Relaxed structures from a DFT study of Zr on Mo's site at the 1/2⟨111⟩ edge dislocation in Mo (Im-3m)

They can include metastable forms and reference structures, such as a clean host or a free molecule. Learned potentials proposed many of the starting structures, and made any amorphous part.

The defect in the dipole's cell (Mo608Zr), relaxed in PBEsol with the first 427 atoms held:
609
Lattice="39.4671 0 0 0.48 30.9928 -2.5555 0 0 7.6665" pbc="T T T"
Mo 0.737 15.525 -1.279
Mo 3.352 15.666 -1.283
Mo 16.553 15.688 -1.271
Mo 5.978 15.79 -1.285
Mo 13.926 15.808 -1.269
Mo 8.623 15.868 -1.281
Mo 11.278 15.875 -1.274
Mo 29.684 19.533 -1.282
Mo 27.104 19.623 -1.289
Mo 32.266 19.604 -1.273
Mo 24.531 19.795 -1.278
Mo 34.839 19.768 -1.281
Mo 37.435 19.928 -1.289
Mo 21.933 19.953 -1.27
Mo 0.596 20.058 -1.292
Mo 19.305 20.083 -1.265
Mo 3.249 20.169 -1.292
Mo 16.651 20.191 -1.264
Mo 5.921 20.255 -1.288
Mo 8.605 20.305 -1.281
Mo 11.294 20.31 -1.274
Mo 13.979 20.27 -1.267
Mo 27.971 24.166 -1.327
Mo 25.057 24.304 -1.307
Mo 22.265 24.427 -1.293
Mo 37.087 24.398 -1.264
Mo 19.516 24.539 -1.283
Mo 39.84 24.508 -1.276
Mo 3.116 24.606 -1.279
Mo 16.776 24.633 -1.279
Mo 5.853 24.684 -1.278
Mo 8.585 24.732 -1.278
Mo 11.314 24.739 -1.277
Mo 14.043 24.704 -1.277
Mo 28.253 28.445 -1.284
Mo 31.094 28.434 -1.273
Mo 33.944 28.545 -1.273
Mo 25.401 28.574 -1.285
Mo 22.545 28.731 -1.287
Mo 36.798 28.696 -1.271
Mo 39.632 28.833 -1.274
Mo 19.711 28.874 -1.284
Mo 2.982 28.958 -1.275
Mo 16.897 29.002 -1.282
Mo 5.782 29.067 -1.276
Mo 8.563 29.141 -1.276
Mo 14.105 29.103 -1.283
Mo 11.332 29.156 -1.281
Mo 31.349 24.154 -1.236
Mo 34.287 24.279 -1.249
Mo 7.921 9.15 -0.061
Mo 0.536 0.027 -0.001
Mo 17.433 0.123 -0.001
Mo 3.369 0.162 -0.002
Mo 6.193 0.287 -0.003
Mo 14.602 0.259 -0.001
Mo 8.998 0.365 -0.001
Mo 11.792 0.355 -0.001
Mo 37.024 4.211 -0.005
Mo 0.342 4.321 -0.009
Mo 3.151 4.448 -0.015
Mo 6.005 4.602 -0.018
Mo 14.806 4.567 0.015
Mo 11.882 4.737 0
Mo 8.942 4.756 -0.001
Mo 36.887 8.604 0.007
Mo 39.581 8.703 0.005
Mo 2.783 8.817 0
Mo 5.402 8.957 -0.021
Mo 10.372 9.237 0.008
Mo 36.768 13.08 0.011
Mo 39.395 13.207 0.009
Mo 2.541 13.349 0.006
Mo 5.145 13.5 0.004
Mo 7.76 13.626 0.002
Mo 13.021 13.609 -0.001
Mo 10.391 13.67 0
Mo 34.056 17.456 -0.006
Mo 36.662 17.604 -0.008
Mo 39.271 17.75 -0.011
Mo 2.426 17.883 -0.013
Mo 18.353 17.864 0.012
Mo 5.066 17.995 -0.012
Mo 15.719 17.981 0.014
Mo 7.724 18.072 -0.007
Mo 10.396 18.096 0.002
Mo 13.065 18.064 0.01
Mo 28.889 21.777 -0.039
Mo 31.322 21.8 0.047
Mo 26.404 21.953 -0.046
Mo 33.816 21.99 0.031
Mo 23.836 22.123 -0.01
Mo 36.407 22.143 0.001
Mo 21.19 22.253 0.002
Mo 39.064 22.264 -0.007
Mo 2.286 22.367 -0.008
Mo 15.813 22.448 0.007
Mo 18.508 22.36 0.006
Mo 4.986 22.452 -0.007
Mo 7.693 22.509 -0.004
Mo 10.401 22.529 0.001
Mo 13.109 22.507 0.004
Mo 30.154 26.221 -0.002
Mo 27.205 26.314 -0.014
Mo 33.105 26.345 0.016
Mo 24.314 26.489 -0.017
Mo 35.979 26.508 0.014
Mo 21.483 26.634 -0.013
Mo 38.8 26.642 0.008
Mo 2.124 26.756 0.004
Mo 18.688 26.756 -0.007
Mo 4.898 26.854 0.002
Mo 7.657 26.924 0.001
Mo 10.407 26.95 0
Mo 13.156 26.926 -0.003
Mo 15.914 26.857 -0.004
Mo 32.944 30.681 0
Mo 35.763 30.797 -0.001
Mo 38.594 30.931 -0.001
Mo 12.836 9.119 0.058
Mo 4.847 6.682 1.25
Mo 7.726 6.818 1.226
Mo 26.007 24.257 1.242
Mo 36.157 2.006 1.274
Mo 38.969 2.127 1.272
Mo 2.33 2.26 1.269
Mo 5.179 2.408 1.269
Mo 8.033 2.543 1.271
Mo 13.721 2.477 1.281
Mo 10.875 2.571 1.279
Mo 36.044 6.367 1.277
Mo 38.785 6.46 1.275
Mo 2.066 6.567 1.267
Mo 14.068 6.742 1.31
Mo 11.056 6.852 1.3
Mo 35.934 10.801 1.29
Mo 38.594 10.906 1.29
Mo 1.764 11.03 1.288
Mo 4.369 11.178 1.281
Mo 6.945 11.353 1.271
Mo 12.107 11.42 1.286
Mo 9.524 11.462 1.274
Mo 35.846 15.293 1.283
Mo 38.463 15.43 1.279
Mo 1.608 15.573 1.275
Mo 4.225 15.71 1.271
Mo 6.857 15.822 1.271
Mo 14.804 15.772 1.287
Mo 9.509 15.879 1.276
Mo 12.163 15.86 1.284
Mo 30.546 19.54 1.279
Mo 27.963 19.579 1.267
Mo 25.39 19.734 1.272
Mo 33.125 19.651 1.282
Mo 35.701 19.825 1.271
Mo 22.803 19.905 1.283
Mo 20.184 20.042 1.288
Mo 38.308 19.973 1.265
Mo 1.477 20.097 1.264
Mo 4.138 20.201 1.263
Mo 14.872 20.248 1.29
Mo 17.538 20.157 1.291
Mo 6.814 20.276 1.27
Mo 9.502 20.311 1.276
Mo 12.19 20.302 1.284
Mo 29.027 24.149 1.255
Mo 32.351 24.185 1.327
Mo 35.228 24.321 1.302
Mo 23.188 24.387 1.257
Mo 38.007 24.436 1.286
Mo 1.288 24.542 1.279
Mo 20.43 24.503 1.27
Mo 4.029 24.635 1.277
Mo 17.689 24.604 1.276
Mo 6.765 24.704 1.276
Mo 9.495 24.739 1.278
Mo 12.223 24.732 1.278
Mo 14.953 24.684 1.278
Mo 29.2 28.429 1.274
Mo 26.354 28.522 1.272
Mo 32.042 28.46 1.282
Mo 34.896 28.595 1.284
Mo 23.495 28.68 1.269
Mo 37.745 28.743 1.284
Mo 20.653 28.828 1.27
Mo 1.106 28.876 1.282
Mo 3.917 28.997 1.28
Mo 17.833 28.961 1.272
Mo 6.712 29.097 1.28
Mo 12.255 29.145 1.275
Mo 15.033 29.074 1.272
Mo 9.486 29.154 1.278
Mo 37.95 4.246 2.55
Mo 1.275 4.361 2.545
Mo 4.096 4.495 2.539
Mo 6.971 4.659 2.537
Mo 6.254 9.014 2.521
Mo 8.748 9.203 2.507
Mo 34.926 17.504 2.549
Mo 37.531 17.654 2.547
Mo 0.676 17.796 2.544
Mo 3.303 17.923 2.542
Mo 5.95 18.025 2.544
Mo 29.695 21.763 2.547
Mo 27.233 21.879 2.495
Mo 24.703 22.072 2.538
Mo 0.491 22.3 2.548
Mo 3.185 22.398 2.547
Mo 5.887 22.475 2.549
Mo 25.269 26.432 2.539
Mo 22.421 26.589 2.541
Mo 19.617 26.718 2.547
Mo 1.48 0.072 2.554
Mo 4.312 0.206 2.554
Mo 15.544 0.216 2.554
Mo 7.13 0.321 2.553
Mo 12.727 0.331 2.556
Mo 9.93 0.373 2.554
Mo 35.176 4.148 2.552
Mo 12.871 4.684 2.567
Mo 9.923 4.78 2.555
Mo 37.787 8.635 2.562
Mo 1.008 8.739 2.56
Mo 3.665 8.86 2.552
Mo 13.665 9.045 2.599
Mo 11.18 9.222 2.593
Mo 37.646 13.12 2.566
Mo 0.801 13.253 2.564
Mo 3.409 13.399 2.561
Mo 6.015 13.547 2.559
Mo 13.892 13.569 2.553
Mo 8.635 13.652 2.557
Mo 11.269 13.661 2.556
Mo 32.312 17.377 2.552
Mo 19.227 17.82 2.566
Mo 16.6 17.945 2.569
Mo 13.952 18.041 2.567
Mo 8.614 18.086 2.55
Mo 11.287 18.092 2.56
Mo 32.148 21.854 2.614
Mo 34.668 22.046 2.574
Mo 22.076 22.214 2.556
Mo 37.289 22.186 2.553
Mo 19.405 22.326 2.561
Mo 16.712 22.421 2.562
Mo 8.596 22.52 2.553
Mo 11.304 22.526 2.557
Mo 14.012 22.491 2.56
Mo 31.135 26.246 2.554
Mo 28.195 26.261 2.554
Mo 34.071 26.401 2.572
Mo 36.924 26.555 2.568
Mo 39.732 26.682 2.562
Mo 3.05 26.791 2.558
Mo 16.837 26.826 2.55
Mo 5.819 26.882 2.557
Mo 8.574 26.938 2.556
Mo 11.323 26.948 2.554
Mo 14.074 26.907 2.552
Mo 33.881 30.716 2.556
Mo 36.706 30.841 2.555
Mo 39.539 30.976 2.555
Mo 34.292 1.935 3.829
Mo 37.092 2.045 3.829
Mo 0.443 2.17 3.827
Mo 3.277 2.308 3.824
Mo 14.674 2.425 3.839
Mo 6.132 2.458 3.825
Mo 8.98 2.568 3.826
Mo 11.822 2.555 3.837
Mo 36.957 6.397 3.832
Mo 0.233 6.494 3.828
Mo 2.987 6.605 3.816
Mo 5.788 6.724 3.801
Mo 8.73 6.847 3.791
Mo 36.823 10.834 3.845
Mo 39.476 10.945 3.845
Mo 2.636 11.076 3.842
Mo 5.231 11.236 3.833
Mo 7.805 11.399 3.826
Mo 12.967 11.376 3.841
Mo 10.387 11.468 3.835
Mo 34.094 15.213 3.839
Mo 36.719 15.337 3.837
Mo 39.334 15.478 3.833
Mo 2.48 15.62 3.828
Mo 15.679 15.732 3.841
Mo 5.101 15.752 3.825
Mo 7.739 15.848 3.828
Mo 13.045 15.837 3.841
Mo 10.394 15.881 3.835
Mo 28.822 19.548 3.825
Mo 31.406 19.565 3.838
Mo 26.245 19.673 3.825
Mo 33.982 19.707 3.835
Mo 23.668 19.852 3.836
Mo 36.566 19.879 3.825
Mo 21.06 19.999 3.843
Mo 39.184 20.016 3.82
Mo 2.362 20.134 3.819
Mo 18.423 20.121 3.846
Mo 5.028 20.23 3.821
Mo 15.762 20.221 3.846
Mo 7.709 20.293 3.827
Mo 10.398 20.313 3.834
Mo 13.085 20.288 3.841
Mo 30.25 24.149 3.846
Mo 26.979 24.205 3.786
Mo 24.119 24.346 3.808
Mo 21.346 24.466 3.824
Mo 38.925 24.473 3.838
Mo 2.202 24.575 3.833
Mo 18.602 24.572 3.83
Mo 4.942 24.661 3.832
Mo 7.675 24.72 3.832
Mo 10.405 24.741 3.833
Mo 13.133 24.72 3.833
Mo 15.864 24.66 3.832
Mo 30.148 28.426 3.835
Mo 27.305 28.478 3.828
Mo 32.991 28.498 3.837
Mo 24.448 28.627 3.825
Mo 35.848 28.646 3.84
Mo 21.598 28.781 3.825
Mo 38.689 28.789 3.839
Mo 2.045 28.918 3.836
Mo 18.771 28.919 3.827
Mo 4.851 29.034 3.835
Mo 15.964 29.04 3.828
Mo 7.638 29.122 3.835
Mo 13.179 29.128 3.829
Mo 10.409 29.159 3.832
Mo 12.106 6.833 3.881
Mo 33.33 24.232 3.87
Mo 36.161 24.359 3.853
Mo 2.425 0.117 5.11
Mo 5.254 0.248 5.109
Mo 16.488 0.17 5.109
Mo 8.065 0.348 5.109
Mo 13.663 0.298 5.111
Mo 10.86 0.369 5.109
Mo 36.099 4.179 5.106
Mo 38.878 4.283 5.103
Mo 2.211 4.403 5.099
Mo 5.047 4.546 5.093
Mo 13.843 4.626 5.127
Mo 7.948 4.712 5.099
Mo 10.895 4.772 5.108
Mo 38.685 8.668 5.117
Mo 1.898 8.776 5.114
Mo 4.54 8.907 5.101
Mo 7.095 9.082 5.061
Mo 9.574 9.234 5.087
Mo 35.888 13.042 5.121
Mo 38.521 13.163 5.121
Mo 1.672 13.3 5.119
Mo 4.277 13.45 5.115
Mo 14.762 13.523 5.107
Mo 6.886 13.59 5.114
Mo 12.146 13.64 5.111
Mo 9.513 13.667 5.112
Mo 33.185 17.413 5.106
Mo 35.794 17.554 5.105
Mo 38.4 17.703 5.101
Mo 1.55 17.84 5.099
Mo 17.478 17.906 5.124
Mo 4.184 17.96 5.098
Mo 14.837 18.013 5.123
Mo 6.836 18.051 5.101
Mo 9.504 18.094 5.109
Mo 12.177 18.081 5.118
Mo 28.059 21.819 5.053
Mo 30.495 21.768 5.135
Mo 25.558 22.018 5.081
Mo 35.532 22.096 5.119
Mo 22.958 22.17 5.108
Mo 38.174 22.226 5.106
Mo 1.388 22.334 5.103
Mo 20.299 22.291 5.116
Mo 4.085 22.426 5.103
Mo 17.611 22.392 5.118
Mo 6.79 22.494 5.105
Mo 9.499 22.527 5.11
Mo 12.207 22.519 5.113
Mo 14.913 22.471 5.117
Mo 29.181 26.228 5.112
Mo 32.129 26.291 5.121
Mo 26.233 26.372 5.093
Mo 23.365 26.541 5.095
Mo 35.029 26.457 5.126
Mo 37.864 26.6 5.121
Mo 1.196 26.72 5.116
Mo 20.548 26.677 5.101
Mo 3.974 26.824 5.113
Mo 17.761 26.792 5.105
Mo 6.739 26.905 5.112
Mo 9.491 26.947 5.111
Mo 12.239 26.94 5.108
Mo 14.993 26.884 5.107
Mo 32.009 30.654 5.112
Mo 34.821 30.755 5.111
Mo 37.65 30.886 5.111
Mo 12.011 9.179 5.168
Mo 32.975 21.922 5.159
Mo 6.746 6.771 6.35
Mo 35.223 1.969 6.385
Mo 38.03 2.085 6.383
Mo 1.385 2.214 6.382
Mo 4.227 2.357 6.38
Mo 15.628 2.372 6.396
Mo 7.084 2.505 6.384
Mo 12.77 2.521 6.391
Mo 9.927 2.575 6.386
Mo 37.871 6.428 6.387
Mo 1.149 6.53 6.381
Mo 3.913 6.644 6.367
Mo 13.098 6.794 6.433
Mo 9.837 6.851 6.375
Mo 37.71 10.868 6.401
Mo 0.888 10.987 6.401
Mo 3.505 11.125 6.396
Mo 6.089 11.297 6.385
Mo 13.826 11.325 6.396
Mo 8.665 11.438 6.381
Mo 11.248 11.452 6.396
Mo 34.971 15.251 6.394
Mo 37.592 15.383 6.391
Mo 19.164 15.55 -1.276
Mo 28.757 4.045 0.003
Mo 26.006 4.083 0.005
Mo 31.504 4.06 -0.003
Mo 34.256 4.12 -0.004
Mo 23.235 4.173 0
Mo 20.452 4.278 0.006
Mo 17.65 4.409 0.013
Mo 26.084 8.507 0.029
Mo 28.783 8.474 -0.008
Mo 31.483 8.481 -0.003
Mo 34.187 8.527 0.004
Mo 23.349 8.578 0.013
Mo 20.658 8.674 0.003
Mo 17.992 8.785 -0.002
Mo 15.365 8.927 0.017
Mo 28.791 12.917 -0.003
Mo 31.463 12.919 0.003
Mo 26.126 12.97 -0.009
Mo 34.123 12.977 0.008
Mo 23.472 13.054 -0.02
Mo 20.841 13.183 -0.014
Mo 18.23 13.322 -0.008
Mo 15.629 13.475 -0.004
Mo 28.803 17.341 -0.002
Mo 26.179 17.434 0
Mo 31.437 17.352 -0.003
Mo 23.574 17.578 0.002
Mo 20.968 17.73 0.007
Mo 30.147 30.625 0
Mo 27.348 30.667 -0.002
Mo 24.531 30.78 -0.001
Mo 21.695 30.922 -0.002
Mo 27.823 1.847 1.279
Mo 30.591 1.844 1.276
Mo 25.041 1.925 1.281
Mo 33.365 1.904 1.274
Mo 22.237 2.031 1.282
Mo 19.417 2.168 1.283
Mo 16.578 2.317 1.285
Mo 25.12 6.305 1.276
Mo 27.865 6.259 1.27
Mo 30.585 6.26 1.273
Mo 33.312 6.297 1.275
Mo 22.369 6.387 1.283
Mo 19.636 6.494 1.285
Mo 16.882 6.612 1.297
Mo 27.895 10.708 1.265
Mo 30.577 10.692 1.274
Mo 33.261 10.727 1.283
Mo 25.2 10.762 1.263
Mo 22.521 10.852 1.268
Mo 19.882 10.96 1.268
Mo 17.264 11.095 1.271
Mo 14.68 11.265 1.281
Mo 27.913 15.148 1.27
Mo 30.566 15.126 1.278
Mo 25.268 15.228 1.266
Mo 33.216 15.182 1.283
Mo 22.644 15.364 1.27
Mo 20.034 15.502 1.276
Mo 17.424 15.644 1.283
Mo 26.975 8.493 2.528
Mo 29.681 8.472 2.543
Mo 24.237 8.552 2.511
Mo 27.008 12.937 2.547
Mo 24.346 13.031 2.536
Mo 21.714 13.144 2.538
Mo 19.098 13.276 2.546
Mo 18.377 0.073 2.554
Mo 29.671 4.047 2.554
Mo 24.153 4.133 2.554
Mo 26.918 4.074 2.559
Mo 32.42 4.076 2.552
Mo 21.379 4.235 2.557
Mo 18.585 4.361 2.566
Mo 15.76 4.51 2.571
Mo 32.383 8.492 2.557
Mo 21.551 8.64 2.552
Mo 35.09 8.55 2.56
Mo 18.877 8.746 2.554
Mo 16.233 8.876 2.563
Mo 29.68 12.909 2.553
Mo 32.351 12.932 2.56
Mo 35.007 13.008 2.565
Mo 16.497 13.423 2.551
Mo 29.682 17.334 2.554
Mo 27.051 17.392 2.555
Mo 24.441 17.528 2.557
Mo 21.838 17.68 2.561
Mo 28.283 30.643 2.554
Mo 31.076 30.635 2.555
Mo 25.473 30.738 2.554
Mo 22.641 30.874 2.555
Mo 28.743 1.842 3.833
Mo 25.97 1.893 3.837
Mo 31.513 1.858 3.83
Mo 23.175 1.993 3.836
Mo 20.358 2.12 3.839
Mo 17.527 2.266 3.84
Mo 26.049 6.255 3.809
Mo 28.769 6.256 3.826
Mo 31.492 6.268 3.831
Mo 34.222 6.317 3.831
Mo 23.281 6.35 3.827
Mo 20.544 6.452 3.834
Mo 17.805 6.573 3.848
Mo 28.786 10.695 3.823
Mo 31.471 10.698 3.834
Mo 34.154 10.748 3.841
Mo 23.409 10.827 3.813
Mo 26.106 10.769 3.798
Mo 20.758 10.927 3.818
Mo 18.135 11.045 3.826
Mo 15.537 11.204 3.832
Mo 28.795 15.127 3.827
Mo 31.451 15.136 3.834
Mo 26.146 15.196 3.822
Mo 23.517 15.316 3.824
Mo 20.902 15.457 3.83
Mo 18.294 15.597 3.837
Mo 15.014 6.694 3.86
Mo 19.324 0.026 5.109
Mo 25.08 4.104 5.113
Mo 27.843 4.05 5.115
Mo 30.587 4.051 5.108
Mo 33.338 4.096 5.107
Mo 22.303 4.198 5.111
Mo 19.521 4.319 5.119
Mo 16.707 4.457 5.126
Zr 25.16 8.526 5.104
Mo 27.917 8.482 5.105
Mo 30.574 8.474 5.106
Mo 33.29 8.508 5.113
Mo 22.41 8.61 5.103
Mo 35.988 8.576 5.117
Mo 19.773 8.708 5.109
Mo 17.107 8.829 5.114
Mo 14.512 8.982 5.139
Mo 27.902 12.93 5.105
Mo 30.571 12.91 5.111
Mo 25.235 12.999 5.096
Mo 33.238 12.952 5.118
Mo 22.587 13.106 5.092
Mo 19.969 13.228 5.1
Mo 17.363 13.372 5.105
Mo 30.559 17.335 5.109
Mo 27.926 17.362 5.109
Mo 25.309 17.478 5.112
Mo 22.706 17.63 5.115
Mo 20.099 17.775 5.119
Mo 29.215 30.63 5.111
Mo 26.411 30.698 5.109
Mo 23.587 30.827 5.11
Mo 20.748 30.969 5.109
Mo 29.669 1.837 6.387
Mo 26.897 1.868 6.391
Mo 32.437 1.878 6.385
Mo 24.109 1.957 6.391
Mo 21.302 2.078 6.393
Mo 18.474 2.216 6.395
Mo 29.68 6.25 6.388
Mo 24.19 6.3 6.411
Mo 26.955 6.263 6.392
Mo 32.401 6.282 6.385
Mo 35.134 6.34 6.387
Mo 21.462 6.423 6.395
Mo 18.723 6.532 6.398
Mo 15.953 6.653 6.413
Mo 26.999 10.729 6.384
Mo 29.685 10.698 6.387
Mo 32.366 10.709 6.39
Mo 24.296 10.82 6.394
Mo 35.047 10.773 6.399
Mo 21.641 10.883 6.378
Mo 19.007 11.002 6.378
Mo 16.401 11.147 6.385
Mo 29.682 15.124 6.385
Mo 27.028 15.168 6.379
Mo 32.334 15.156 6.392
Mo 24.392 15.271 6.378
Mo 21.775 15.405 6.383

The defect in the perfect supercell (Mo215Zr), relaxed in PBEsol with the first 40 atoms held:
216
Lattice="21.6841 0 0 10.8421 19.9182 3.8332 0 0 7.6665" pbc="T T T"
Mo 13.553 0 0
Mo 14.456 0 2.556
Mo 14.456 8.853 2.556
Mo 9.035 13.279 2.556
Mo 11.746 13.279 2.556
Mo 14.456 13.279 2.556
Mo 17.167 13.279 2.556
Mo 13.553 2.213 3.833
Mo 13.553 6.639 3.833
Mo 13.553 11.066 3.833
Mo 21.684 15.492 3.833
Mo 24.395 15.492 3.833
Mo 27.105 15.492 3.833
Mo 12.649 0 5.111
Mo 12.649 8.853 5.111
Mo 9.939 13.279 5.111
Mo 12.649 13.279 5.111
Mo 15.36 13.279 5.111
Mo 18.07 13.279 5.111
Mo 23.491 17.705 5.111
Mo 26.202 17.705 5.111
Mo 11.746 11.066 6.389
Mo 14.456 11.066 6.389
Mo 19.877 15.492 6.389
Mo 22.588 15.492 6.389
Mo 25.298 15.492 6.389
Mo 28.009 15.492 6.389
Mo 13.553 8.853 7.667
Mo 10.842 13.279 7.667
Mo 13.553 13.279 7.667
Mo 16.263 13.279 7.667
Mo 24.395 17.705 7.667
Mo 12.649 11.066 8.944
Mo 15.36 11.066 8.944
Mo 20.781 15.492 8.944
Mo 23.491 15.492 8.944
Mo 26.202 15.492 8.944
Mo 28.912 15.492 8.944
Mo 22.588 17.705 10.222
Mo 25.298 17.705 10.222
Mo 10.844 -0.001 -0.001
Mo 16.261 -0.001 0.001
Mo 1.791 2.172 1.3
Mo 4.531 2.197 1.282
Mo 7.24 2.202 1.28
Mo 9.941 2.214 1.275
Mo 12.651 2.212 1.278
Mo 15.358 2.212 1.279
Mo 18.066 2.212 1.279
Mo 20.772 2.209 1.282
Mo 7.239 6.649 1.279
Mo 12.651 6.641 1.278
Mo 15.358 6.641 1.279
Mo 18.067 6.642 1.279
Mo 20.771 6.645 1.282
Mo 4.531 6.656 1.282
Mo 23.475 6.68 1.3
Mo 0.902 0 2.552
Mo 11.747 0 2.555
Mo 3.638 4.426 2.592
Mo 6.339 4.426 2.552
Mo 9.04 4.426 2.552
Mo 11.748 4.426 2.554
Mo 14.454 4.426 2.556
Mo 17.164 4.427 2.556
Mo 19.867 4.427 2.566
Mo 22.576 4.427 2.575
Mo 6.33 8.861 2.559
Mo 9.04 8.856 2.555
Mo 11.747 8.853 2.555
Mo 17.164 8.855 2.557
Mo 19.873 8.858 2.555
Mo 22.586 8.854 2.553
Mo 25.305 8.863 2.559
Mo 22.588 13.281 2.555
Mo 28.009 13.28 2.556
Mo 2.71 2.202 3.833
Mo 5.436 2.202 3.829
Mo 8.138 2.21 3.831
Mo 10.845 2.213 3.832
Mo 16.26 2.213 3.834
Mo 18.967 2.211 3.836
Mo 21.669 2.204 3.838
Mo 5.436 6.648 3.829
Mo 8.138 6.642 3.831
Mo 10.845 6.64 3.832
Mo 16.26 6.64 3.834
Mo 18.968 6.643 3.836
Mo 21.669 6.651 3.837
Mo 24.395 6.651 3.833
Mo 8.135 11.069 3.834
Mo 10.844 11.066 3.834
Mo 16.261 11.067 3.833
Mo 18.971 11.069 3.833
Mo 21.682 11.074 3.834
Mo 24.395 11.067 3.834
Mo 27.108 11.073 3.833
Mo 10.841 15.49 3.833
Mo 13.553 15.49 3.833
Mo 16.264 15.49 3.833
Mo 18.975 15.491 3.834
Mo 29.815 15.491 3.833
Mo 13.553 19.906 3.834
Mo 16.271 19.907 3.838
Mo 18.978 19.914 3.833
Mo 29.812 19.915 3.834
Mo 4.519 -0.002 5.114
Mo 15.358 0 5.112
Mo 4.529 4.425 5.091
Mo 7.238 4.426 5.101
Mo 9.941 4.426 5.111
Mo 12.651 4.426 5.11
Mo 15.357 4.426 5.112
Mo 18.065 4.427 5.114
Mo 20.767 4.427 5.115
Mo 23.467 4.427 5.074
Mo 7.233 8.857 5.111
Mo 9.942 8.855 5.11
Mo 15.359 8.853 5.112
Mo 18.065 8.857 5.111
Mo 20.775 8.862 5.108
Mo 23.485 8.865 5.106
Mo 26.203 8.853 5.114
Mo 7.229 13.281 5.112
Mo 20.78 13.28 5.111
Mo 23.492 13.282 5.111
Mo 26.201 13.281 5.112
Mo 9.938 17.703 5.112
Mo 12.649 17.701 5.111
Mo 15.361 17.7 5.111
Mo 18.074 17.701 5.111
Mo 20.783 17.703 5.111
Mo 28.91 17.703 5.111
Mo 3.63 2.172 6.366
Mo 6.335 2.208 6.384
Mo 9.039 2.211 6.387
Mo 11.748 2.212 6.388
Mo 14.454 2.212 6.389
Mo 17.164 2.213 6.392
Mo 19.866 2.204 6.387
Mo 22.574 2.197 6.384
Mo 6.334 6.644 6.384
Mo 9.039 6.641 6.387
Mo 11.748 6.641 6.388
Mo 14.454 6.641 6.389
Mo 17.164 6.639 6.392
Mo 19.865 6.651 6.387
Mo 22.574 6.655 6.383
Mo 25.314 6.681 6.366
Mo 6.326 11.068 6.388
Mo 9.037 11.068 6.389
Mo 17.165 11.068 6.389
Mo 19.873 11.07 6.389
Mo 22.586 11.071 6.389
Mo 25.298 11.069 6.389
Mo 9.034 15.49 6.388
Mo 11.746 15.49 6.388
Mo 14.456 15.489 6.389
Mo 17.167 15.491 6.389
Mo 14.463 19.906 6.394
Mo 17.173 19.909 6.392
Mo 19.882 19.914 6.389
Mo 28.006 19.916 6.39
Mo 30.715 19.914 6.388
Zr 2.711 4.426 7.666
Mo 5.474 4.425 7.666
Mo 8.132 4.426 7.663
Mo 10.848 4.426 7.665
Mo 13.553 4.426 7.666
Mo 16.257 4.427 7.668
Mo 18.974 4.426 7.67
Mo 21.631 4.428 7.667
Mo 5.43 8.863 7.67
Mo 8.136 8.856 7.666
Mo 10.845 8.854 7.666
Mo 16.261 8.854 7.667
Mo 18.97 8.857 7.667
Mo 21.677 8.864 7.662
Mo 24.395 8.865 7.666
Mo 8.132 13.279 7.667
Mo 18.973 13.28 7.666
Mo 21.684 13.281 7.666
Mo 24.394 13.281 7.667
Mo 27.106 13.281 7.667
Mo 10.839 17.698 7.667
Mo 13.553 17.704 7.666
Mo 16.266 17.697 7.666
Mo 18.977 17.702 7.667
Mo 21.686 17.704 7.667
Mo 27.104 17.705 7.666
Mo 29.813 17.702 7.666
Mo 9.941 6.639 8.941
Mo 7.232 11.07 8.944
Mo 9.941 11.067 8.944
Mo 18.068 11.068 8.945
Mo 20.78 11.068 8.945
Mo 23.491 11.07 8.945
Mo 26.203 11.071 8.944
Mo 9.939 15.491 8.944
Mo 12.649 15.488 8.945
Mo 15.36 15.49 8.945
Mo 18.071 15.49 8.945
Mo 12.643 19.908 8.94
Mo 18.074 19.913 8.945
Mo 20.784 19.916 8.943
Mo 28.907 19.914 8.944
Mo 31.617 19.91 8.941
Mo 19.876 13.281 10.221
Mo 25.298 13.283 10.221
Mo 11.744 17.7 10.222
Mo 14.456 17.701 10.222
Mo 17.167 17.703 10.221
Mo 19.879 17.703 10.222
Mo 28.006 17.704 10.222
Mo 30.715 17.701 10.222
Mo 32.517 19.908 11.497
